Relaxed structures from a DFT study of the reaction Si-C + H2O → Si-OH + H-C of one molecule with one Si-C bond in hydrogenated amorphous silicon carbonitride (SiCN:H) with 21% H (modelled as Si46N32C26H28)

They can include metastable forms, forms that only their symmetry keeps from distorting, and reference structures, such as a clean host or a free molecule. Many lattices were held, and may come from another functional. Learned potentials proposed many of the starting structures, and made any amorphous part.

A cell of the film with the gas or its products, at a minimum along the reaction's path (26 C, 30 H, 32 N, 1 O and 46 Si atoms), relaxed in r2SCAN+rVV10:
135
Lattice="11.2932 -0.0652 0.0186 -0.0687 11.1147 0.2766 0.0202 0.2723 11.0325" pbc="T T T"
N 8.844 1.533 0.256
C 5.502 1.405 0.464
Si 1.484 2.733 0.519
N 8.234 5.761 0.475
N 2.692 10.952 0.586
Si 6.968 9.106 0.669
H 10.7 7.216 0.849
C 5.284 9.804 0.755
Si 9.922 2.839 0.863
C 4.584 4.468 0.879
Si 2.951 5.448 0.949
N 11.111 10.809 0.966
N 10.949 6.293 1.202
Si 4.387 8.21 1.174
C 6.039 7.323 1.446
H 9.211 8.913 1.357
C 8.554 9.801 1.379
N 0.129 2.291 1.533
Si 4.598 2.711 1.534
C 2.842 2.233 1.612
Si 5.752 0.091 1.806
H 0.563 9.068 1.923
Si 2.819 0.446 1.97
Si 5.69 5.35 1.974
O 1.087 8.266 2.127
Si 0.036 0.675 2.222
Si 8.441 5.334 2.165
H 10.659 4.262 2.301
C 9.639 3.893 2.369
N 7.042 4.361 2.391
H 2.054 8.488 2.383
H 2.513 2.738 2.531
N 7.072 0.334 2.726
Si 0.408 6.508 2.744
C 2.267 5.808 2.817
N 3.571 8.321 2.751
N 1.463 0.093 2.971
N 8.078 6.826 3.125
Si 8.45 10.686 3.088
C 4.224 11.099 3.173
H 11.257 5.147 3.32
Si 6.363 7.314 3.327
C 9.948 0.711 3.414
C 5.085 2.726 3.36
C 5.075 5.967 3.542
Si 9.786 2.598 3.74
Si 6.863 3.223 3.702
Si 3.52 6.848 3.712
H 1.749 3.223 3.9
Si 4.161 9.46 3.914
C 10.713 7.362 4.159
N 5.807 8.785 4.167
Si 4.621 1.153 4.308
Si 2.142 4.592 4.275
H 11.119 8.369 4.332
N 8.215 2.518 4.392
Si 4.828 4.315 4.38
Si 8.877 7.606 4.441
C 8.573 9.543 4.673
N 6.319 4.124 5.045
Si 1.802 11.019 4.958
N 2.869 9.63 5.118
C 3.013 1.238 5.317
Si 6.769 9.777 5.267
C 5.908 0.283 5.404
H 2.585 2.234 5.389
N 10.52 2.989 5.423
N 3.523 4.465 5.434
N 1.044 5.181 5.37
Si 9.717 10.946 5.411
N 3.466 7.131 5.496
H 6.718 0.989 5.611
Si 0.039 6.558 5.629
N 7.889 6.772 5.7
H 0.285 0.939 6.04
Si 8.874 2.612 5.997
Si 7.044 5.219 6.025
C 0.225 10.988 6.013
Si 2.609 8.408 6.317
H 3.245 0.938 6.353
Si 0.262 4.095 6.44
H 7.595 7.46 6.402
N 8.932 0.835 6.451
N 8.184 4.075 6.616
Si 3.883 5.812 6.584
C 0.882 7.856 6.624
H 6.739 9.136 6.617
H 5.364 11.203 6.657
H 0.119 8.613 6.825
H 0.402 10.457 6.955
N 5.668 5.715 7.064
C 10.688 5.52 7.152
Si 9.239 4.687 7.763
Si 0.811 6.545 7.916
N 1.17 3.586 7.991
C 2.682 5.996 8.119
H 6.845 7.795 8.062
C 3.179 8.824 8.119
Si 8.891 1.027 8.183
H 4.279 8.862 8.219
C 9.667 2.752 8.329
H 2.836 9.847 8.338
H 4.535 3.343 8.406
Si 6.606 6.381 8.36
H 6.506 0.932 8.588
N 8.206 5.661 8.734
Si 2.499 4.407 9.011
N 7.364 1.166 9.085
H 4.327 0.363 9.188
H 9.002 2.907 9.183
Si 11.275 3.003 9.186
N 4.166 3.778 9.256
H 10.467 10.564 9.252
Si 2.577 7.501 9.386
C 0.678 7.163 9.622
H 8.139 8.772 9.636
N 9.628 11.048 9.566
H 0.007 8.027 9.717
H 1.074 10.598 9.666
N 5.9 6.174 9.893
N 1.062 2.048 10.13
N 7.033 3.758 10.345
Si 5.417 4.521 10.264
Si 8.435 4.877 10.258
N 7.429 8.511 10.308
C 10.292 4.281 10.43
Si 1.231 0.379 10.565
Si 7.187 2.059 10.602
H 4.368 6.972 10.572
Si 4.433 0.322 10.672
Si 0.208 5.753 10.806
C 1.787 4.727 10.87
Si 6.975 7.025 10.98
C 3.442 7.359 11.051
Si 9.507 11.295 11.314

A cell of the film with the gas or its products, at a minimum along the reaction's path (26 C, 30 H, 32 N, 1 O and 46 Si atoms), relaxed in r2SCAN+rVV10:
135
Lattice="11.2932 -0.0652 0.0186 -0.0687 11.1147 0.2766 0.0202 0.2723 11.0325" pbc="T T T"
Si 9.547 -0.019 0.02
N 8.842 1.615 0.289
C 5.507 1.409 0.454
Si 1.48 2.776 0.533
N 8.151 5.728 0.493
H 10.152 7.262 0.487
N 2.68 10.982 0.575
Si 6.958 9.124 0.684
C 4.68 4.449 0.841
C 5.26 9.804 0.766
Si 9.951 2.914 0.897
Si 3.068 5.382 0.911
N 11.087 10.905 0.943
N 10.628 6.546 1.041
Si 4.362 8.2 1.179
C 6.023 7.333 1.448
H 9.217 9.003 1.366
C 8.53 9.866 1.391
Si 4.612 2.712 1.52
N 0.138 2.336 1.564
C 2.851 2.257 1.598
Si 5.736 0.105 1.806
Si 2.804 0.466 1.962
Si 5.747 5.329 1.986
Si 0.03 0.687 2.217
Si 8.459 5.374 2.192
O 1.016 8.28 2.182
C 9.742 4.007 2.442
N 7.098 4.346 2.43
H 10.766 4.376 2.375
H 2.531 2.753 2.522
H 1.959 8.399 2.484
Si 11.249 7.064 2.556
N 7.043 0.401 2.735
H 1.546 5.727 2.692
C 2.608 5.487 2.796
N 3.557 8.256 2.763
H 0.244 5.759 2.935
N 1.459 0.149 2.982
N 8.066 6.882 3.135
Si 8.417 10.743 3.099
C 4.202 11.101 3.165
Si 6.352 7.339 3.315
C 9.94 0.734 3.414
C 5.081 2.731 3.358
C 5.156 5.952 3.576
Si 6.872 3.2 3.719
Si 3.582 6.788 3.724
Si 9.824 2.627 3.757
Si 4.126 9.449 3.884
H 1.838 3.07 4.023
N 5.785 8.812 4.149
C 10.545 7.512 4.222
Si 4.598 1.157 4.308
Si 2.248 4.453 4.317
N 8.247 2.536 4.392
Si 4.849 4.304 4.403
H 10.969 8.497 4.449
Si 8.753 7.692 4.505
C 8.494 9.611 4.702
Si 1.785 11.018 4.955
N 6.32 4.062 5.092
N 2.855 9.622 5.095
N 0.977 5.145 5.156
Si 6.707 9.818 5.273
C 5.895 0.329 5.407
C 3.017 1.193 5.369
N 10.535 2.97 5.437
Si 9.687 10.976 5.42
N 3.561 4.44 5.504
Si 0.044 6.559 5.53
N 3.491 7.107 5.494
H 6.725 1.025 5.558
H 2.602 2.177 5.562
N 7.805 6.802 5.724
Si 8.88 2.629 6.001
Si 7.03 5.212 6.027
C 0.202 10.977 6.012
H 0.274 0.924 6.053
Si 2.627 8.397 6.287
H 5.448 0.177 6.403
H 3.298 0.793 6.356
Si 0.27 4.111 6.378
H 7.392 7.49 6.362
N 8.922 0.868 6.469
C 0.905 7.837 6.544
N 8.216 4.113 6.599
Si 3.911 5.811 6.612
H 6.643 9.147 6.61
H 0.139 8.598 6.717
H 0.374 10.434 6.949
C 10.717 5.538 7.081
N 5.681 5.718 7.081
Si 9.268 4.722 7.748
Si 0.82 6.566 7.867
N 1.172 3.617 7.965
C 2.685 6.01 8.106
H 6.852 7.834 8.062
C 3.179 8.825 8.097
Si 8.893 1.065 8.196
H 4.279 8.869 8.193
C 9.672 2.799 8.348
Si 6.637 6.414 8.35
H 2.833 9.849 8.309
H 4.488 3.307 8.417
H 6.514 0.934 8.618
N 8.246 5.706 8.728
Si 2.488 4.429 9.001
N 7.374 1.18 9.104
H 4.332 0.359 9.185
H 9.014 2.943 9.208
Si 11.286 3.05 9.186
N 4.151 3.795 9.252
H 10.495 10.654 9.294
Si 2.582 7.508 9.374
C 0.68 7.205 9.575
H 8.117 8.796 9.634
N 9.623 11.095 9.582
H 0.042 8.094 9.654
H 1.06 10.662 9.65
N 5.906 6.194 9.863
N 1.076 2.108 10.131
Si 5.447 4.53 10.218
Si 8.431 4.896 10.248
N 7.043 3.768 10.279
N 7.447 8.517 10.338
C 10.298 4.343 10.448
H 4.389 6.998 10.542
Si 1.216 0.423 10.567
Si 7.192 2.087 10.61
Si 4.421 0.329 10.67
Si 0.169 5.86 10.81
C 1.766 4.789 10.906
Si 6.946 7.034 10.985
C 3.455 7.343 11.037

A cell of the film after the reaction (26 C, 30 H, 32 N, 1 O and 46 Si atoms), relaxed in r2SCAN+rVV10:
135
Lattice="11.2932 -0.0652 0.0186 -0.0687 11.1147 0.2766 0.0202 0.2723 11.0325" pbc="T T T"
N 8.843 1.62 0.278
C 5.504 1.411 0.434
Si 1.477 2.779 0.514
N 8.188 5.752 0.487
H 10.383 7.392 0.469
N 2.677 10.979 0.557
Si 6.959 9.132 0.657
C 5.26 9.806 0.74
C 4.675 4.447 0.819
Si 9.95 2.923 0.882
Si 3.066 5.379 0.882
N 11.086 10.904 0.928
N 10.754 6.614 1.019
Si 4.368 8.197 1.145
C 6.022 7.328 1.423
H 9.209 9.001 1.351
C 8.526 9.868 1.374
N 0.133 2.342 1.549
Si 4.607 2.712 1.499
C 2.847 2.26 1.576
Si 5.731 0.107 1.786
Si 2.798 0.471 1.943
Si 5.733 5.331 1.962
Si 0.025 0.69 2.202
Si 8.436 5.374 2.19
C 9.736 4.02 2.426
N 7.082 4.341 2.402
H 10.759 4.394 2.356
H 1.977 8.383 2.43
H 2.528 2.752 2.502
O 0.98 8.365 2.455
Si 11.25 7.07 2.6
N 7.036 0.406 2.714
H 1.528 5.719 2.655
N 3.559 8.251 2.721
C 2.591 5.486 2.764
N 1.456 0.171 2.968
H 0.225 5.762 2.97
N 8.04 6.875 3.132
Si 8.408 10.743 3.084
C 4.196 11.1 3.142
C 5.071 2.729 3.337
Si 6.332 7.34 3.292
C 9.932 0.734 3.396
C 5.139 5.95 3.549
Si 9.822 2.631 3.737
Si 6.861 3.197 3.696
Si 3.566 6.786 3.692
Si 4.112 9.446 3.853
H 1.831 3.069 3.998
N 5.77 8.812 4.125
C 10.489 7.49 4.247
Si 4.585 1.156 4.288
Si 2.237 4.453 4.294
N 8.241 2.54 4.365
Si 4.84 4.303 4.379
Si 8.715 7.685 4.509
H 10.918 8.471 4.477
C 8.474 9.613 4.689
Si 1.774 11.013 4.934
N 6.312 4.063 5.069
N 0.968 5.139 5.141
N 2.847 9.618 5.066
Si 6.687 9.821 5.254
C 5.883 0.333 5.388
C 3.005 1.189 5.351
N 10.525 2.968 5.419
Si 9.675 10.975 5.405
H 6.715 1.027 5.534
H 2.587 2.172 5.541
N 3.552 4.437 5.479
Si 0.023 6.546 5.524
N 3.485 7.102 5.464
N 7.771 6.799 5.724
H 0.268 0.914 6.042
Si 8.867 2.628 5.972
Si 7.016 5.203 6.019
C 0.191 10.97 5.994
H 3.29 0.793 6.339
H 7.328 7.487 6.342
Si 2.619 8.391 6.256
H 5.438 0.186 6.385
Si 0.268 4.102 6.363
N 8.912 0.876 6.455
C 0.901 7.825 6.52
N 8.207 4.105 6.589
Si 3.905 5.808 6.587
H 6.613 9.145 6.588
H 0.137 8.585 6.706
H 0.363 10.42 6.927
C 10.713 5.523 7.072
N 5.67 5.706 7.074
Si 9.262 4.709 7.74
Si 0.825 6.552 7.842
N 1.177 3.608 7.946
H 6.839 7.832 8.047
C 2.688 6.003 8.079
C 3.179 8.822 8.063
Si 8.889 1.074 8.184
H 4.28 8.87 8.153
C 9.671 2.802 8.35
Si 6.635 6.411 8.336
H 2.83 9.845 8.277
H 4.508 3.328 8.386
H 6.511 0.944 8.607
N 8.245 5.704 8.715
Si 2.498 4.423 8.979
N 7.371 1.191 9.091
H 4.324 0.362 9.164
H 9.031 2.935 9.225
Si -0.002 3.119 9.153
N 4.164 3.795 9.23
Si 2.587 7.506 9.339
H 10.49 10.659 9.277
C 0.688 7.204 9.539
H 0.044 8.09 9.602
H 8.141 8.797 9.628
H 1.055 10.662 9.634
N 9.618 11.099 9.567
N 5.917 6.196 9.857
N 1.074 2.108 10.116
Si 5.454 4.532 10.204
Si 8.443 4.909 10.241
N 7.053 3.779 10.281
N 7.449 8.524 10.314
C 10.307 4.356 10.44
Si 1.213 0.424 10.55
H 4.389 6.992 10.516
Si 4.418 0.331 10.649
Si 7.193 2.095 10.599
Si 0.191 5.871 10.79
C 1.775 4.784 10.873
Si 9.565 0.257 11.038
Si 6.965 7.04 10.97
C 3.454 7.342 11.008

A cell of the film with the gas or its products, at a minimum along the reaction's path (26 C, 30 H, 32 N, 1 O and 46 Si atoms), relaxed in r2SCAN+rVV10:
135
Lattice="10.6766 -0.1583 -0.1676 -0.1569 11.6929 0.0446 -0.16 0.0459 11.3852" pbc="T T T"
H 1.797 7.626 0.137
H 2.309 1.415 0.202
Si 6.603 5.173 0.217
C 6.682 11.175 0.235
Si 3.606 9.549 0.331
C 3.688 11.363 0.406
H 7.432 0.367 0.5
Si 4.739 3.015 0.55
H 1.222 4.672 0.503
N 5.661 6.649 0.481
H 1.312 11.379 0.823
H 10.558 7.054 1.221
C 9.512 7.384 1.288
H 7.038 3.101 1.374
C 6.221 3.838 1.401
Si 9.34 9.2 1.452
N 4.946 9.023 1.587
H 9.731 0.73 1.769
N 3.908 2.175 1.813
H 2.597 7.409 1.803
O 2.458 9.395 1.845
Si 6.139 10.304 1.849
H 9.015 6.728 2.002
Si 5.053 7.329 1.991
H 1.438 9.272 1.977
Si 3.956 0.46 2.076
Si 0.978 11.404 2.239
C 10.606 0.844 2.419
H 6.019 4.087 2.445
C 7.756 9.549 2.429
H 0.33 2.017 2.501
H 2.983 5.922 2.507
C 3.25 6.975 2.548
N 0.075 9.872 2.47
H 6.253 0.84 2.675
H 3.951 2.685 2.7
H 2.906 9.493 2.705
H 7.008 6.038 2.78
C 5.62 0.003 3.032
H 3.971 4.624 3.145
H 8.066 10.356 3.125
N 2.62 0.006 3.169
C 6.327 6.708 3.324
Si 7.39 8.271 3.744
H 1.487 4.274 3.828
Si 10.385 9.012 3.867
H 0.938 8.374 4.122
Si 10.203 0.459 4.155
H 8.489 1.968 4.156
N 4.006 4.73 4.153
Si 2.939 7.603 4.347
N 9.063 7.903 4.284
N 8.62 1.003 4.461
H 1.369 2.025 4.716
Si 5.262 5.829 4.741
N 9.964 10.436 4.691
H 6.193 1.997 4.838
Si 2.934 11.243 4.843
Si 2.372 4.882 4.859
N 6.451 9.134 4.927
Si 5.843 0.564 5.018
C 3.258 9.391 5.017
N 1.801 6.545 5.191
N 4.386 7.197 5.166
N 0.622 1.636 5.29
H 7.524 6.57 5.623
Si 4.895 8.732 5.592
N 4.243 0.495 5.764
Si 8.768 7.298 5.891
N 1.721 11.148 6.019
Si 8.592 0.865 6.182
H 9.44 2.998 6.184
H 2.113 2.958 6.274
C 2.475 3.97 6.431
Si 9.955 9.869 6.363
C 5.546 5.259 6.505
N 0.624 8.8 6.537
Si 2.145 9.606 6.545
Si 6.975 9.713 6.499
C 6.887 11.612 6.532
N 9.936 6.276 6.649
Si 0.856 7.06 6.573
Si 1.022 0.709 6.699
H 6.494 4.734 6.692
N 8.777 2.491 6.773
C 10.035 -0.107 6.977
C 8.532 8.853 6.962
Si 4.274 3.988 7.112
H 7.675 6.041 7.332
C 5.508 8.848 7.364
Si 4.112 1.004 7.548
N 4.95 2.499 7.721
Si 5.555 6.881 7.769
Si 2.04 4.733 8.112
C 2.175 1.007 8.204
C 7.321 6.541 8.23
Si 6.928 0.329 8.343
C 1.434 6.476 8.25
C 2.761 9.527 8.3
Si 10.22 6.005 8.414
Si 8.913 2.732 8.478
N 3.632 4.577 8.54
Si 8.213 8.069 8.643
Si 4.564 9.804 8.677
Si 9.823 -0.072 8.774
N 9.122 4.464 8.788
C 4.996 11.61 8.828
N 7.359 1.971 8.918
N 10.126 1.607 9.143
Si 1.909 11.005 9.088
Si 2.582 7.765 9.194
N 8.06 11.078 9.163
Si 5.846 2.712 9.309
C 4.402 6.94 9.299
Si 1.143 2.139 9.442
N 1.248 3.857 9.35
Si 7.653 5.18 9.393
C 9.773 7.495 9.528
N 0.288 10.674 9.493
C 6.065 4.424 9.885
Si 4.387 5.175 9.873
C 7.268 8.419 10.271
Si 0.035 9.184 10.396
N 4.622 9.345 10.379
Si 5.508 7.881 10.517
Si 7.74 10.181 10.618
Si 5.095 0.22 10.697
N 5.095 1.972 10.687
C 1.857 8.516 10.844
Si 1.916 3.877 11.011
N 7.988 5.661 11.025
Si 8.609 7.233 11.003
N 1.666 2.182 11.069
N 3.579 4.351 11.23
N 9.385 9.825 11.241

A cell of the film with the gas or its products, at a minimum along the reaction's path (26 C, 30 H, 32 N, 1 O and 46 Si atoms), relaxed in r2SCAN+rVV10:
135
Lattice="10.6766 -0.1583 -0.1676 -0.1569 11.6929 0.0446 -0.16 0.0459 11.3852" pbc="T T T"
N 9.519 9.813 -0.089
Si 6.68 5.167 0.16
Si 3.688 9.561 0.218
H 2.167 1.481 0.296
H 1.757 7.791 0.341
C 6.638 11.156 0.26
N 5.871 6.703 0.407
C 3.646 11.367 0.376
Si 4.759 2.993 0.529
H 1.324 4.776 0.545
H 7.386 0.332 0.575
H 3.145 6.667 0.735
H 1.396 11.092 0.895
H 10.502 7.063 1.286
C 9.446 7.363 1.286
H 7.042 3.117 1.399
C 6.228 3.857 1.367
H 3.79 5.308 1.501
Si 9.289 9.169 1.486
N 4.78 8.989 1.615
H 9.833 0.694 1.745
C 3.523 6.339 1.706
N 3.917 2.154 1.802
Si 5.125 7.253 1.874
Si 6.059 10.284 1.872
H 8.919 6.7 1.971
Si 3.921 0.427 2.088
Si 0.988 11.196 2.291
H 6.003 4.151 2.395
H 2.7 6.4 2.399
C 7.674 9.519 2.414
H 0.502 1.903 2.453
H 3.18 8.739 2.535
N -0.032 9.817 2.547
C 0.031 0.921 2.572
H 6.241 0.803 2.667
H 3.99 2.676 2.681
H 7.044 6.021 2.815
O 2.357 8.385 2.947
C 5.58 -0.004 3.036
H 3.683 4.78 3.112
H 7.972 10.355 3.086
N 2.484 11.552 3.228
C 6.319 6.701 3.285
Si 7.344 8.272 3.751
H 1.267 4.563 3.916
Si 10.281 9.085 3.927
Si 10.209 0.495 4.148
N 3.82 4.854 4.112
H 8.507 2.033 4.15
N 9.007 7.937 4.299
N 8.624 1.058 4.429
Si 2.717 8.018 4.497
H 0.813 8.602 4.521
Si 5.097 5.953 4.613
H 1.36 2.076 4.745
H 6.189 2.023 4.789
N 4.3 7.421 4.76
N 9.896 10.505 4.763
Si 2.252 5.091 4.899
N 6.431 9.165 4.931
Si 2.893 11.29 4.932
Si 5.796 0.609 5.022
N 0.587 1.712 5.302
N 1.782 6.766 5.296
C 3.247 9.548 5.351
H 7.517 6.591 5.629
Si 4.868 8.786 5.573
N 4.195 0.626 5.768
Si 8.743 7.349 5.909
H 9.396 3.056 6.131
N 1.661 11.265 6.1
Si 8.567 0.911 6.158
H 1.962 3.12 6.226
C 2.385 4.098 6.431
C 5.394 5.431 6.404
Si 9.932 9.956 6.434
C 7.017 -0.044 6.473
H 6.376 4.942 6.499
Si 6.952 9.748 6.492
N 8.745 2.547 6.73
N 9.938 6.376 6.684
Si 0.834 7.223 6.685
Si 0.965 0.822 6.753
N 0.599 8.946 6.789
Si 2.104 9.773 6.758
C 9.99 -0.022 7.03
C 8.504 8.912 6.971
Si 4.211 4.074 7.062
H 7.638 6.069 7.298
C 5.477 8.864 7.354
Si 4.08 1.096 7.547
N 4.929 2.59 7.687
Si 5.527 6.946 7.761
Si 2.016 4.819 8.137
C 7.303 6.577 8.2
Si 6.929 0.371 8.337
C 2.152 1.107 8.26
C 1.429 6.56 8.32
Si 8.903 2.79 8.431
Si 10.222 6.066 8.437
N 3.618 4.654 8.507
C 2.745 9.641 8.473
Si 8.229 8.104 8.629
N 9.136 4.514 8.717
Si 4.566 9.858 8.661
C 5.148 -0.03 8.77
Si 9.804 0.011 8.824
N 7.352 2.017 8.873
N 10.098 1.7 9.151
Si 1.92 11.143 9.246
N 8.046 11.141 9.207
Si 5.842 2.747 9.268
Si 7.667 5.204 9.332
C 4.399 6.974 9.319
Si 2.57 7.824 9.29
N 1.248 3.937 9.387
Si 1.109 2.226 9.476
C 9.793 7.561 9.541
N 0.281 10.793 9.591
C 6.085 4.449 9.84
Si 4.409 5.184 9.84
C 7.303 8.452 10.225
N 4.699 9.367 10.356
Si 5.583 7.89 10.454
Si 0.024 9.28 10.463
Si 7.736 10.204 10.637
Si 5.101 0.239 10.688
N 5.122 1.977 10.661
Si 1.928 3.926 11.028
N 8.066 5.633 10.956
Si 8.621 7.234 10.982
C 1.859 8.601 10.982
N 1.589 2.251 11.117
N 3.62 4.284 11.14

A cell of the film after the reaction (26 C, 30 H, 32 N, 1 O and 46 Si atoms), relaxed in r2SCAN+rVV10:
135
Lattice="10.6766 -0.1583 -0.1676 -0.1569 11.6929 0.0446 -0.16 0.0459 11.3852" pbc="T T T"
N 9.551 9.822 -0.073
Si 6.693 5.172 0.163
H 2.241 1.464 0.255
H 1.78 7.763 0.324
Si 3.724 9.551 0.264
C 6.669 11.171 0.263
N 5.887 6.702 0.41
C 3.666 11.363 0.389
Si 4.785 2.99 0.528
H 7.41 0.359 0.557
H 1.345 4.752 0.563
H 3.181 6.642 0.743
H 1.398 11.119 0.893
H 10.511 7.011 1.26
C 9.469 7.358 1.288
H 7.071 3.116 1.386
C 6.255 3.853 1.363
H 3.886 5.302 1.503
Si 9.334 9.162 1.492
N 4.88 8.997 1.585
C 3.575 6.32 1.71
H 9.791 0.639 1.752
N 3.946 2.153 1.803
Si 5.144 7.277 1.885
Si 6.107 10.287 1.869
H 8.932 6.708 1.977
Si 3.95 0.427 2.088
Si 1.008 11.235 2.292
H 0.437 1.893 2.417
H 6.033 4.141 2.395
H 2.751 6.338 2.4
C 7.733 9.534 2.429
C -0.008 0.903 2.569
H 1.436 8.7 2.649
N 0.066 9.766 2.56
H 6.258 0.814 2.675
H 4.015 2.677 2.681
H 7.074 6.016 2.815
O 2.284 8.248 2.871
C 5.608 -0.005 3.041
H 3.679 4.761 3.12
H 8.02 10.362 3.113
N 2.49 11.584 3.224
C 6.351 6.698 3.281
Si 7.362 8.27 3.748
H 1.273 4.578 3.927
Si 10.275 9.096 3.961
N 3.828 4.841 4.119
Si 10.2 0.511 4.154
H 8.504 2.055 4.167
N 9.023 7.934 4.311
N 8.621 1.078 4.439
Si 2.698 8.015 4.428
Si 5.096 5.964 4.591
H 0.816 8.629 4.564
H 1.364 2.082 4.736
N 4.295 7.441 4.657
H 6.191 2.027 4.8
N 9.879 10.52 4.761
Si 2.262 5.098 4.912
N 6.437 9.161 4.918
Si 2.9 11.299 4.923
Si 5.81 0.609 5.021
N 0.593 1.717 5.295
N 1.809 6.773 5.32
C 3.227 9.543 5.3
Si 4.856 8.785 5.524
H 7.533 6.583 5.629
N 4.207 0.616 5.768
Si 8.752 7.345 5.923
H 9.402 3.063 6.137
N 1.664 11.268 6.087
Si 8.569 0.919 6.167
H 1.968 3.122 6.235
C 2.389 4.101 6.441
C 5.38 5.461 6.394
Si 9.927 9.962 6.443
C 7.027 -0.047 6.475
H 6.369 4.981 6.477
Si 6.944 9.743 6.484
Si 0.975 0.826 6.747
N 8.753 2.554 6.739
N 9.95 6.378 6.694
Si 0.848 7.226 6.696
Si 2.107 9.77 6.736
N 0.595 8.952 6.791
C 10 -0.014 7.03
C 8.501 8.915 6.973
Si 4.217 4.084 7.062
H 7.64 6.079 7.301
C 5.458 8.864 7.324
Si 4.096 1.098 7.544
N 4.939 2.596 7.684
Si 5.526 6.959 7.759
Si 2.026 4.825 8.148
C 7.304 6.587 8.203
Si 6.942 0.367 8.342
C 2.165 1.108 8.253
C 1.437 6.564 8.334
Si 8.914 2.794 8.438
Si 10.233 6.07 8.447
N 3.63 4.664 8.51
C 2.75 9.641 8.455
Si 8.234 8.111 8.635
N 9.146 4.519 8.723
Si 4.568 9.859 8.653
C 5.16 -0.031 8.768
Si 9.82 0.017 8.826
N 7.365 2.014 8.876
N 10.114 1.704 9.154
Si 1.929 11.139 9.226
N 8.067 11.141 9.211
Si 5.854 2.747 9.268
Si 7.675 5.21 9.332
C 4.413 6.982 9.326
Si 2.586 7.83 9.296
N 1.262 3.938 9.398
Si 1.126 2.226 9.476
C 9.801 7.568 9.546
N 0.295 10.794 9.59
C 6.099 4.448 9.84
Si 4.425 5.189 9.844
C 7.317 8.464 10.237
N 4.702 9.376 10.35
Si 5.593 7.903 10.471
Si 0.046 9.279 10.465
Si 7.761 10.213 10.648
Si 5.116 0.23 10.691
N 5.137 1.97 10.659
Si 1.951 3.915 11.036
N 8.079 5.637 10.957
Si 8.626 7.239 10.985
C 1.878 8.6 10.991
N 1.612 2.236 11.117
N 3.641 4.276 11.138

A cell of the film with the gas or its products, at a minimum along the reaction's path (26 C, 30 H, 32 N, 1 O and 46 Si atoms), relaxed in r2SCAN+rVV10:
135
Lattice="10.6766 -0.1583 -0.1676 -0.1569 11.6929 0.0446 -0.16 0.0459 11.3852" pbc="T T T"
Si 6.605 5.156 0.215
H 1.896 7.629 0.213
Si 3.774 9.54 0.195
C 6.736 11.165 0.203
C 3.7 11.33 0.301
H 7.491 0.356 0.46
Si 4.761 2.982 0.513
H 1.241 4.593 0.47
N 5.662 6.65 0.483
H 1.421 11.085 0.789
H 10.554 6.995 1.278
C 9.506 7.317 1.29
H 7.06 3.094 1.385
C 6.217 3.8 1.396
H 2.838 2.26 1.549
N 4.936 9.076 1.548
Si 9.38 9.132 1.459
H 9.891 0.62 1.702
N 3.837 2.108 1.717
Si 6.195 10.318 1.818
Si 4 0.347 2.004
H 8.97 6.671 1.983
Si 5.021 7.382 1.978
H 2.643 8.043 1.997
Si 1.065 11.153 2.203
H 2.659 6.329 2.34
H 0.527 1.85 2.43
H 5.987 4.049 2.435
C 7.784 9.524 2.404
C 0.087 0.852 2.529
N 0.111 9.732 2.475
H 6.31 0.871 2.62
C 3.177 7.27 2.558
H 6.965 6.066 2.731
C 5.676 0.028 2.959
H 3.902 4.668 3.07
H 8.102 10.34 3.088
N 2.573 11.442 3.106
H 3.496 2.372 3.283
C 6.31 6.742 3.296
Si 7.417 8.268 3.734
H 1.376 4.435 3.828
Si 10.421 8.977 3.87
Si 10.287 0.414 4.108
H 8.6 1.956 4.125
N 3.932 4.914 4.056
O 3.174 2.292 4.223
N 9.087 7.875 4.274
H 0.981 8.407 4.261
N 8.699 0.979 4.409
Si 2.971 7.695 4.395
H 1.456 1.98 4.72
H 3.745 2.932 4.674
Si 5.254 5.871 4.698
N 9.998 10.405 4.691
H 6.22 1.978 4.825
Si 2.328 4.977 4.828
Si 3.007 11.201 4.813
N 6.494 9.148 4.916
Si 5.909 0.534 5.01
C 3.316 9.401 5.093
N 1.834 6.626 5.229
N 4.417 7.223 5.202
N 0.652 1.627 5.256
H 7.565 6.543 5.623
Si 4.948 8.75 5.612
N 4.352 0.364 5.793
Si 8.809 7.28 5.884
N 1.771 11.162 5.979
Si 8.678 0.852 6.141
H 9.513 2.989 6.15
H 2.061 3.038 6.231
C 2.485 4.025 6.391
C 5.579 5.239 6.447
Si 10.006 9.861 6.364
Si 7.045 9.708 6.485
C 6.975 11.605 6.506
H 6.53 4.712 6.611
Si 0.902 7.107 6.611
N 0.677 8.835 6.624
Si 2.198 9.639 6.571
Si 1.063 0.707 6.659
N 8.842 2.485 6.732
N 9.992 6.285 6.661
C 10.096 -0.122 6.976
C 8.584 8.835 6.957
Si 4.3 3.986 7.083
H 7.729 6.004 7.326
C 5.588 8.839 7.361
Si 4.178 0.973 7.51
N 4.984 2.491 7.68
Si 5.608 6.868 7.734
Si 2.076 4.759 8.081
C 2.229 0.999 8.171
C 7.371 6.516 8.216
Si 7.002 0.319 8.314
C 1.484 6.495 8.28
C 2.824 9.544 8.326
Si 8.961 2.726 8.44
Si 10.269 6 8.423
N 3.662 4.56 8.516
Si 8.276 8.045 8.636
Si 4.641 9.806 8.626
Si 9.883 -0.085 8.767
N 9.163 4.451 8.783
C 5.07 11.605 8.798
N 7.408 1.966 8.879
N 10.167 1.603 9.114
Si 1.966 11.021 9.092
Si 2.648 7.77 9.214
N 8.121 11.064 9.159
Si 5.889 2.695 9.267
N 1.277 3.852 9.3
C 4.456 6.917 9.273
Si 1.181 2.131 9.373
Si 7.685 5.155 9.385
C 9.837 7.482 9.547
N 0.354 10.679 9.526
Si 4.423 5.151 9.844
C 6.092 4.402 9.869
C 7.33 8.388 10.262
N 4.739 9.318 10.306
Si 0.098 9.191 10.441
Si 5.583 7.834 10.479
Si 7.799 10.156 10.608
Si 5.162 0.209 10.651
N 5.149 1.952 10.652
Si 1.945 3.846 10.945
C 1.952 8.52 10.925
N 1.715 2.135 11.007
N 7.992 5.636 11.017
Si 8.653 7.196 10.999
N 3.602 4.318 11.198
H 2.298 1.371 11.346
N 9.429 9.795 11.256
